Relaxed structures from a DFT study of Mo on Rh's site at the 1/2⟨110⟩ 60° dislocation in Rh (Fm-3m)

They can include metastable forms and reference structures, such as a clean host or a free molecule. Learned potentials proposed many of the starting structures, and made any amorphous part.

The defect in the dipole's cell (MoRh629), relaxed in PBEsol with the first 423 atoms held:
630
Lattice="40.6923 0 -0.6684 1.2043 26.2167 0.6924 0 0 8.0214" pbc="T T T"
Rh 19.523 1.009 -0.283
Rh 24.29 0.858 -0.246
Rh 25.884 3.016 -0.175
Rh 21.156 3.115 -0.21
Rh 22.783 5.244 -0.15
Rh 38.204 7.618 -0.202
Rh 30.61 3.037 -0.112
Rh 35.337 3.162 -0.056
Rh 27.461 5.187 -0.125
Rh 32.133 5.243 -0.098
Rh 36.815 5.379 -0.078
Rh 24.398 7.395 -0.107
Rh 29.011 7.377 -0.102
Rh 19.806 7.525 -0.113
Rh 33.62 7.463 -0.122
Rh 25.966 9.565 -0.075
Rh 21.406 9.667 -0.066
Rh 40.088 3.338 0.003
Rh 22.964 11.813 -0.026
Rh 23.121 18.385 0.141
Rh 2.021 7.829 0.24
Rh 22.22 22.829 0.285
Rh 23.88 24.935 0.37
Rh 0.868 5.543 0.703
Rh 2.701 1.299 0.774
Rh 7.524 1.367 0.937
Rh 4.237 3.482 0.891
Rh 17.13 1.117 1.041
Rh 12.33 1.321 1.006
Rh 9.119 3.534 1.036
Rh 40.47 7.722 1.049
Rh 21.91 0.917 1.071
Rh 23.523 3.05 1.142
Rh 18.78 3.206 1.115
Rh 13.991 3.427 1.091
Rh 5.761 5.64 1.101
Rh 28.246 3.013 1.191
Rh 25.124 5.201 1.198
Rh 29.797 5.202 1.227
Rh 20.435 5.313 1.179
Rh 34.471 5.305 1.249
Rh 15.682 5.508 1.171
Rh 10.679 5.668 1.161
Rh 22.096 7.448 1.227
Rh 26.704 7.371 1.234
Rh 31.317 7.41 1.23
Rh 35.918 7.533 1.186
Rh 17.535 7.624 1.223
Rh 13.092 7.872 1.235
Rh 32.972 3.09 1.255
Rh 37.709 3.246 1.306
Rh 39.172 5.462 1.281
Rh 8.712 7.89 1.279
Rh 23.683 9.601 1.267
Rh 28.251 9.561 1.252
Rh 19.139 9.757 1.275
Rh 14.644 9.988 1.295
Rh 10.167 10.113 1.344
Rh 25.233 11.763 1.299
Rh 20.701 11.896 1.32
Rh 16.198 12.118 1.341
Rh 4.257 7.856 1.431
Rh 5.706 10.07 1.444
Rh 7.198 12.293 1.428
Rh 11.697 12.292 1.371
Rh 22.263 14.033 1.359
Rh 17.765 14.255 1.383
Rh 13.247 14.443 1.402
Rh 8.709 14.504 1.432
Rh 19.325 16.389 1.43
Rh 14.805 16.59 1.442
Rh 2.382 25.305 1.436
Rh 2.685 12.212 1.54
Rh 4.172 14.444 1.496
Rh 5.676 16.668 1.478
Rh 10.244 16.691 1.451
Rh 20.916 18.511 1.486
Rh 16.405 18.732 1.489
Rh 7.199 18.879 1.478
Rh 11.812 18.861 1.483
Rh 22.987 20.644 1.546
Rh 18.137 20.854 1.539
Rh 4.077 21.012 1.474
Rh 13.427 21.012 1.526
Rh 8.749 21.069 1.501
Rh 5.6 23.218 1.488
Rh 7.151 25.407 1.544
Rh 1.209 9.975 1.613
Rh 19.818 22.943 1.608
Rh 15.054 23.141 1.586
Rh 10.326 23.24 1.551
Rh 11.919 25.398 1.622
Rh 21.478 25.03 1.687
Rh 16.687 25.248 1.658
Rh 0.304 1.219 2.051
Rh 1.797 3.434 2.077
Rh 5.11 1.342 2.204
Rh 9.931 1.367 2.315
Rh 6.673 3.512 2.323
Rh 3.327 5.594 2.303
Rh 24.29 0.858 2.428
Rh 19.523 1.009 2.391
Rh 14.732 1.227 2.363
Rh 16.392 3.313 2.441
Rh 11.568 3.517 2.406
Rh 25.884 3.016 2.499
Rh 21.156 3.115 2.464
Rh 22.783 5.244 2.524
Rh 27.461 5.187 2.549
Rh 18.073 5.403 2.511
Rh 13.223 5.612 2.504
Rh 8.193 5.663 2.482
Rh 38.204 7.618 2.472
Rh 30.61 3.037 2.562
Rh 35.337 3.162 2.617
Rh 32.133 5.243 2.576
Rh 36.815 5.379 2.596
Rh 24.398 7.395 2.567
Rh 29.011 7.377 2.572
Rh 19.806 7.525 2.561
Rh 33.62 7.463 2.552
Rh 15.296 7.746 2.563
Rh 10.905 7.923 2.589
Rh 25.966 9.565 2.599
Rh 21.406 9.667 2.608
Rh 16.886 9.868 2.619
Rh 22.964 11.813 2.648
Rh 40.088 3.338 2.677
Rh 6.492 7.859 2.666
Rh 7.936 10.096 2.723
Rh 12.404 10.082 2.652
Rh 18.446 12.002 2.666
Rh 13.949 12.223 2.691
Rh 9.446 12.31 2.731
Rh 20.013 14.139 2.709
Rh 15.511 14.36 2.73
Rh 4.946 12.263 2.812
Rh 6.442 14.485 2.795
Rh 10.978 14.492 2.751
Rh 21.568 16.268 2.755
Rh 17.072 16.499 2.775
Rh 7.96 16.694 2.798
Rh 12.528 16.655 2.783
Rh 23.121 18.385 2.815
Rh 18.676 18.633 2.826
Rh 4.893 18.845 2.82
Rh 14.114 18.809 2.823
Rh 9.506 18.885 2.816
Rh 6.413 21.054 2.822
Rh 3.238 23.165 2.794
Rh 4.764 25.371 2.82
Rh 2.021 7.829 2.913
Rh 3.464 10.04 2.855
Rh 20.527 20.749 2.879
Rh 15.775 20.943 2.871
Rh 11.086 21.055 2.852
Rh 17.43 23.051 2.935
Rh 7.963 23.243 2.859
Rh 12.687 23.206 2.908
Rh 9.538 25.418 2.928
Rh 22.22 22.829 2.959
Rh 23.88 24.935 3.044
Rh 19.08 25.14 3.009
Rh 14.3 25.339 2.979
Rh 2.701 1.299 3.447
Rh 0.868 5.543 3.376
Rh 7.524 1.367 3.611
Rh 4.237 3.482 3.565
Rh 21.91 0.917 3.744
Rh 17.13 1.117 3.714
Rh 12.33 1.321 3.679
Rh 9.119 3.534 3.71
Rh 40.47 7.722 3.722
Rh 23.523 3.05 3.816
Rh 18.78 3.206 3.788
Rh 13.991 3.427 3.765
Rh 15.682 5.508 3.845
Rh 5.761 5.64 3.775
Rh 10.679 5.668 3.835
Rh 28.247 3.013 3.864
Rh 32.972 3.09 3.929
Rh 25.124 5.201 3.871
Rh 29.797 5.202 3.901
Rh 20.435 5.313 3.852
Rh 34.471 5.305 3.923
Rh 22.096 7.448 3.901
Rh 26.704 7.371 3.908
Rh 31.317 7.41 3.904
Rh 35.918 7.533 3.86
Rh 17.535 7.624 3.897
Rh 13.092 7.872 3.909
Rh 23.683 9.601 3.941
Rh 28.251 9.561 3.926
Rh 19.139 9.757 3.949
Rh 37.709 3.246 3.98
Rh 39.172 5.462 3.955
Rh 8.712 7.89 3.953
Rh 14.644 9.988 3.969
Rh 10.167 10.113 4.018
Rh 25.233 11.763 3.972
Rh 20.7 11.896 3.994
Rh 16.198 12.118 4.015
Rh 11.697 12.292 4.044
Rh 22.263 14.033 4.033
Rh 4.257 7.856 4.105
Rh 5.706 10.07 4.117
Rh 7.198 12.293 4.102
Rh 17.765 14.255 4.057
Rh 13.247 14.443 4.076
Rh 8.709 14.504 4.106
Rh 19.325 16.389 4.104
Rh 14.805 16.59 4.116
Rh 10.244 16.691 4.125
Rh 4.077 21.012 4.148
Rh 2.382 25.305 4.11
Rh 2.685 12.212 4.213
Rh 4.172 14.444 4.17
Rh 5.676 16.668 4.152
Rh 20.916 18.511 4.16
Rh 16.405 18.732 4.162
Rh 7.199 18.879 4.152
Rh 11.812 18.861 4.156
Rh 22.987 20.644 4.22
Rh 18.137 20.854 4.213
Rh 13.427 21.012 4.2
Rh 8.749 21.069 4.175
Rh 5.6 23.218 4.161
Rh 10.326 23.24 4.225
Rh 7.151 25.407 4.217
Rh 1.209 9.975 4.286
Rh 19.818 22.943 4.282
Rh 15.054 23.141 4.26
Rh 16.687 25.248 4.332
Rh 11.919 25.398 4.295
Rh 21.478 25.03 4.36
Rh 0.304 1.219 4.725
Rh 1.797 3.434 4.751
Rh 5.11 1.342 4.877
Rh 14.732 1.227 5.036
Rh 9.931 1.367 4.989
Rh 6.672 3.512 4.996
Rh 3.327 5.594 4.977
Rh 24.29 0.858 5.102
Rh 19.523 1.009 5.065
Rh 21.156 3.115 5.138
Rh 16.392 3.313 5.115
Rh 11.568 3.517 5.079
Rh 38.204 7.618 5.146
Rh 25.884 3.016 5.173
Rh 30.61 3.037 5.236
Rh 22.783 5.244 5.198
Rh 27.461 5.187 5.223
Rh 32.133 5.243 5.25
Rh 18.073 5.403 5.184
Rh 13.223 5.612 5.177
Rh 8.193 5.663 5.156
Rh 24.398 7.395 5.241
Rh 29.011 7.377 5.246
Rh 19.806 7.525 5.234
Rh 33.62 7.463 5.226
Rh 15.296 7.746 5.237
Rh 35.337 3.162 5.291
Rh 40.088 3.338 5.35
Rh 36.815 5.379 5.27
Rh 6.492 7.859 5.34
Rh 10.905 7.923 5.263
Rh 25.966 9.565 5.272
Rh 21.406 9.667 5.282
Rh 16.886 9.868 5.293
Rh 12.404 10.082 5.325
Rh 22.964 11.813 5.321
Rh 18.446 12.002 5.34
Rh 7.936 10.096 5.397
Rh 13.949 12.223 5.365
Rh 9.446 12.31 5.404
Rh 20.013 14.139 5.382
Rh 15.511 14.36 5.403
Rh 10.978 14.492 5.425
Rh 21.568 16.268 5.429
Rh 17.072 16.499 5.448
Rh 3.464 10.04 5.529
Rh 4.946 12.263 5.486
Rh 6.442 14.485 5.469
Rh 7.96 16.694 5.472
Rh 12.528 16.655 5.456
Rh 23.121 18.385 5.488
Rh 18.676 18.633 5.5
Rh 4.893 18.845 5.494
Rh 14.114 18.809 5.497
Rh 9.506 18.885 5.49
Rh 15.775 20.943 5.544
Rh 6.413 21.054 5.496
Rh 11.086 21.055 5.526
Rh 3.238 23.165 5.468
Rh 7.963 23.243 5.533
Rh 4.764 25.371 5.494
Rh 2.021 7.829 5.587
Rh 20.527 20.749 5.552
Rh 22.22 22.829 5.633
Rh 17.43 23.051 5.608
Rh 12.687 23.206 5.582
Rh 9.538 25.418 5.602
Rh 23.88 24.935 5.718
Rh 19.08 25.14 5.682
Rh 14.3 25.339 5.653
Rh 0.868 5.543 6.05
Rh 2.701 1.299 6.121
Rh 4.237 3.482 6.239
Rh 7.524 1.367 6.284
Rh 21.91 0.917 6.418
Rh 17.13 1.117 6.388
Rh 12.33 1.321 6.353
Rh 13.991 3.427 6.438
Rh 9.119 3.534 6.383
Rh 5.761 5.64 6.449
Rh 40.47 7.722 6.396
Rh 23.523 3.05 6.489
Rh 28.247 3.013 6.538
Rh 18.78 3.206 6.462
Rh 25.124 5.201 6.545
Rh 20.435 5.313 6.526
Rh 15.682 5.508 6.518
Rh 10.679 5.668 6.509
Rh 35.918 7.533 6.533
Rh 32.972 3.09 6.603
Rh 29.797 5.202 6.575
Rh 34.471 5.305 6.596
Rh 39.172 5.462 6.629
Rh 22.096 7.448 6.574
Rh 26.704 7.371 6.581
Rh 31.317 7.41 6.577
Rh 17.535 7.624 6.571
Rh 8.712 7.89 6.627
Rh 13.092 7.872 6.583
Rh 23.683 9.601 6.614
Rh 28.251 9.561 6.599
Rh 19.139 9.757 6.622
Rh 14.644 9.988 6.643
Rh 25.233 11.763 6.646
Rh 37.709 3.246 6.654
Rh 10.167 10.113 6.691
Rh 20.701 11.896 6.667
Rh 16.198 12.118 6.689
Rh 11.697 12.292 6.718
Rh 22.263 14.033 6.706
Rh 17.765 14.255 6.731
Rh 4.257 7.856 6.778
Rh 5.706 10.071 6.791
Rh 7.198 12.293 6.775
Rh 4.172 14.444 6.843
Rh 13.247 14.443 6.75
Rh 8.709 14.504 6.78
Rh 19.325 16.389 6.778
Rh 14.805 16.59 6.79
Rh 5.676 16.668 6.826
Rh 10.244 16.691 6.799
Rh 20.916 18.511 6.834
Rh 16.405 18.732 6.836
Rh 7.199 18.879 6.826
Rh 11.812 18.861 6.83
Rh 4.077 21.012 6.821
Rh 8.749 21.069 6.848
Rh 5.6 23.218 6.835
Rh 2.382 25.305 6.784
Rh 2.685 12.212 6.887
Rh 22.987 20.644 6.893
Rh 18.137 20.854 6.886
Rh 13.427 21.012 6.874
Rh 15.054 23.141 6.934
Rh 10.326 23.24 6.898
Rh 7.151 25.407 6.891
Rh 1.209 9.975 6.96
Rh 19.818 22.943 6.956
Rh 21.478 25.03 7.035
Rh 16.687 25.248 7.006
Rh 11.919 25.398 6.969
Rh 0.304 1.219 7.398
Rh 1.797 3.434 7.424
Rh 5.11 1.342 7.551
Rh 14.732 1.227 7.71
Rh 9.931 1.367 7.662
Rh 6.672 3.512 7.67
Rh 3.327 5.594 7.651
Rh 16.392 3.313 7.788
Rh 11.568 3.517 7.753
Rh 8.193 5.663 7.829
Rh 18.073 5.403 7.858
Rh 13.223 5.612 7.851
Rh 15.296 7.746 7.911
Rh 10.905 7.924 7.936
Rh 6.492 7.859 8.014
Rh 16.886 9.868 7.967
Rh 12.404 10.082 7.999
Rh 18.446 12.002 8.014
Rh 13.949 12.223 8.038
Rh 7.936 10.096 8.07
Rh 9.446 12.31 8.078
Rh 20.013 14.139 8.057
Rh 15.511 14.36 8.078
Rh 6.442 14.485 8.143
Rh 10.978 14.492 8.1
Rh 21.568 16.268 8.102
Rh 17.072 16.499 8.123
Rh 7.96 16.694 8.146
Rh 12.528 16.655 8.131
Rh 3.238 23.165 8.142
Rh 3.464 10.04 8.202
Rh 4.946 12.263 8.16
Rh 18.676 18.633 8.174
Rh 4.893 18.845 8.168
Rh 14.114 18.809 8.171
Rh 9.506 18.885 8.164
Rh 20.527 20.749 8.227
Rh 15.775 20.943 8.219
Rh 6.413 21.054 8.171
Rh 11.086 21.055 8.2
Rh 7.963 23.243 8.207
Rh 4.764 25.371 8.168
Rh 17.43 23.051 8.283
Rh 12.687 23.206 8.256
Rh 14.3 25.339 8.327
Rh 9.538 25.418 8.276
Rh 19.08 25.14 8.357
Rh 39.64 9.876 -0.299
Rh 29.057 0.85 -0.173
Rh 35.098 9.699 -0.168
Rh 36.58 11.946 -0.228
Rh 33.527 14.046 -0.156
Rh 33.827 0.948 -0.065
Rh 30.535 9.586 -0.101
Rh 27.501 11.75 -0.055
Rh 32.039 11.811 -0.116
Rh 30.506 16.187 -0.056
Rh 38.597 1.121 0.005
Rh 24.514 13.963 0.007
Rh 29.013 13.963 -0.047
Rh 26.044 16.14 0.037
Rh 27.498 18.365 0.105
Rh 25.527 20.587 0.217
Rh 30.435 20.617 0.269
Rh 27.089 22.721 0.34
Rh 28.683 24.889 0.436
Rh 31.967 22.779 0.468
Rh 35.319 20.699 0.64
Rh 33.505 24.954 0.592
Rh 36.826 22.926 0.7
Rh 38.301 25.13 0.696
Rh 40.087 20.876 0.78
Rh 41.565 23.092 0.761
Rh 40.325 14.305 0.944
Rh 38.707 18.637 0.91
Rh 38.846 12.041 1.033
Rh 37.271 16.37 1.012
Rh 26.671 0.838 1.119
Rh 37.374 9.778 1.111
Rh 35.793 14.119 1.101
Rh 31.445 0.885 1.224
Rh 32.818 9.634 1.209
Rh 34.31 11.875 1.171
Rh 31.259 13.977 1.245
Rh 32.751 16.231 1.206
Mo 34.208 18.437 1.153
Rh 36.209 1.032 1.308
Rh 29.769 11.77 1.258
Rh 26.765 13.944 1.323
Rh 28.276 16.159 1.333
Rh 23.807 16.173 1.4
Rh 29.718 18.396 1.395
Rh 1.115 16.554 1.548
Rh 25.306 18.33 1.464
Rh 2.593 18.791 1.498
Rh 28.013 20.591 1.571
Rh 24.641 22.739 1.645
Rh 32.85 20.638 1.71
Rh 29.536 22.745 1.724
Rh 26.277 24.889 1.734
Rh 31.096 24.917 1.835
Rh 34.403 22.813 1.956
Rh 35.899 25.032 1.992
Rh 37.733 20.793 2.092
Rh 39.196 23.008 2.071
Rh 40.692 25.222 2.068
Rh 40.991 18.721 2.194
Rh 41.112 12.136 2.288
Rh 39.532 16.474 2.275
Rh 36.436 18.528 2.323
Rh 39.64 9.876 2.375
Rh 36.58 11.945 2.441
Rh 38.057 14.211 2.357
Rh 35.004 16.294 2.437
Rh 29.056 0.851 2.5
Rh 35.098 9.698 2.504
Rh 33.529 14.051 2.515
Rh 33.827 0.949 2.609
Rh 30.535 9.586 2.573
Rh 27.502 11.75 2.619
Rh 32.04 11.81 2.559
Rh 29.013 13.962 2.629
Rh 30.505 16.183 2.614
Rh 31.952 18.393 2.639
Rh 38.599 1.123 2.679
Rh 24.514 13.963 2.681
Rh 26.044 16.14 2.71
Rh 3.394 16.62 2.844
Rh 27.497 18.363 2.775
Rh 1.74 20.951 2.799
Rh 1.902 14.384 2.885
Rh 25.527 20.587 2.891
Rh 30.445 20.61 2.945
Rh 27.088 22.722 3.013
Rh 31.959 22.785 3.149
Rh 28.683 24.89 3.109
Rh 35.339 20.715 3.331
Rh 33.506 24.955 3.266
Rh 36.811 22.914 3.371
Rh 41.566 23.093 3.435
Rh 38.3 25.13 3.37
Rh 40.088 20.877 3.454
Rh 40.326 14.303 3.617
Rh 38.718 18.633 3.592
Rh 38.847 12.04 3.706
Rh 37.264 16.372 3.691
Rh 26.671 0.839 3.793
Rh 37.373 9.781 3.786
Rh 34.308 11.868 3.844
Rh 35.797 14.093 3.788
Rh 34.201 18.421 3.794
Rh 31.445 0.885 3.897
Rh 32.817 9.633 3.883
Rh 29.769 11.771 3.932
Rh 31.269 13.993 3.917
Rh 32.748 16.216 3.883
Rh 36.21 1.032 3.982
Rh 26.765 13.944 3.997
Rh 28.274 16.159 4.007
Rh 23.807 16.173 4.074
Rh 25.307 18.329 4.14
Rh 29.701 18.404 4.083
Rh 1.115 16.554 4.222
Rh 2.592 18.791 4.173
Rh 28.004 20.593 4.244
Rh 24.64 22.739 4.318
Rh 32.872 20.659 4.391
Rh 29.529 22.743 4.397
Rh 26.278 24.889 4.408
Rh 31.093 24.916 4.509
Rh 34.404 22.817 4.629
Rh 39.193 23.007 4.744
Rh 35.902 25.033 4.666
Rh 40.69 25.221 4.742
Rh 37.725 20.786 4.765
Rh 39.534 16.469 4.948
Rh 40.992 18.721 4.869
Rh 39.641 9.875 5.048
Rh 41.112 12.136 4.962
Rh 38.063 14.209 5.03
Rh 36.437 18.523 5.021
Rh 36.581 11.94 5.118
Rh 35.006 16.277 5.124
Rh 29.058 0.848 5.174
Rh 30.535 9.587 5.247
Rh 35.097 9.695 5.179
Rh 32.039 11.811 5.233
Rh 33.529 14.045 5.192
Rh 33.827 0.949 5.283
Rh 27.502 11.751 5.293
Rh 29.015 13.963 5.301
Rh 30.507 16.191 5.289
Rh 31.96 18.405 5.298
Rh 38.599 1.123 5.352
Rh 24.514 13.963 5.355
Rh 26.043 16.139 5.384
Rh 3.395 16.619 5.517
Rh 27.496 18.365 5.454
Rh 1.74 20.952 5.472
Rh 1.902 14.383 5.559
Rh 25.521 20.587 5.565
Rh 30.442 20.613 5.618
Rh 27.086 22.721 5.687
Rh 31.963 22.776 5.815
Rh 28.681 24.889 5.783
Rh 33.505 24.956 5.939
Rh 35.329 20.709 5.995
Rh 36.812 22.912 6.047
Rh 38.299 25.128 6.043
Rh 40.088 20.877 6.129
Rh 41.566 23.092 6.109
Rh 38.721 18.635 6.245
Rh 40.326 14.303 6.293
Rh 38.847 12.041 6.382
Rh 35.799 14.099 6.441
Rh 37.265 16.371 6.359
Rh 26.672 0.838 6.467
Rh 37.373 9.781 6.458
Rh 34.31 11.868 6.519
Rh 34.185 18.426 6.52
Rh 31.445 0.885 6.572
Rh 32.817 9.633 6.556
Rh 29.769 11.771 6.605
Rh 31.267 13.996 6.594
Rh 32.748 16.22 6.552
Rh 36.21 1.032 6.655
Rh 26.765 13.943 6.67
Rh 23.807 16.173 6.748
Rh 28.274 16.158 6.681
Rh 29.71 18.398 6.734
Rh 25.306 18.329 6.811
Rh 2.591 18.791 6.844
Rh 1.115 16.554 6.897
Rh 28.009 20.593 6.919
Rh 24.64 22.739 6.993
Rh 32.872 20.666 7.065
Rh 29.532 22.745 7.07
Rh 26.277 24.889 7.082
Rh 31.094 24.916 7.183
Rh 34.406 22.821 7.307
Rh 35.901 25.033 7.339
Rh 37.726 20.787 7.44
Rh 39.194 23.008 7.418
Rh 40.693 25.222 7.415
Rh 40.992 18.721 7.545
Rh 41.112 12.135 7.636
Rh 39.531 16.474 7.621
Rh 38.058 14.21 7.704
Rh 36.444 18.522 7.688
Rh 34.996 16.301 7.812
Rh 31.963 18.412 7.992
Rh 1.741 20.951 8.147
Rh 1.902 14.383 8.233
Rh 3.394 16.62 8.191
